Relaxed structures: F-43m AlP(110) on I-42d CuGaSe2(110)

2 cells of AlP(110) on 1 of CuGaSe2(110), with [1-12] along [1-11]; the film is strained by +2.4% and +1.0% in the plane and −0.7% along its normal. The learned potential PET-MAD placed the film on the substrate, for up to three pairs of terminations. DFT then relaxed up to 6 Å on each side of the interface, with the rest of the substrate held and the rest of the film rigid, and the same atoms of each slab alone.

The strained slab of F-43m AlP(110) alone (20 Al and 20 P atoms), relaxed in r2SCAN+rVV10:
40
Lattice="6.7912 0 0 -2.1829 6.4309 0 0 0 30.72" pbc="T T F"
P 3.398 2.407 6.587
P -1.088 5.623 6.587
Al 3.127 0.169 7.176
Al 5.43 3.385 7.175
Al 2.363 3.15 8.579
Al -2.125 6.365 8.579
P 0.11 2.331 8.655
P 2.414 5.546 8.656
P 3.486 2.345 10.553
Al -1.042 3.156 10.588
P -1.002 5.561 10.553
Al 1.262 6.371 10.588
P 0.107 2.33 12.483
Al 2.363 3.147 12.483
P 2.412 5.545 12.483
Al -2.124 6.362 12.483
P 3.503 2.33 14.401
Al -1.033 3.147 14.401
P -0.984 5.545 14.401
Al 1.271 6.362 14.401
P 0.107 2.33 16.319
Al 2.363 3.147 16.319
P 2.412 5.545 16.319
Al -2.124 6.362 16.319
P 3.503 2.33 18.238
Al -1.033 3.147 18.237
P -0.984 5.545 18.238
Al 1.271 6.362 18.237
Al 2.354 3.156 20.133
Al -2.133 6.371 20.133
P 0.089 2.346 20.167
P 2.393 5.561 20.167
P 3.503 2.332 22.067
Al -1.035 3.151 22.141
P -0.984 5.548 22.067
Al 1.269 6.367 22.141
Al 6.519 0.171 23.545
Al 2.032 3.386 23.545
P -0.001 2.41 24.133
P 2.304 5.625 24.133
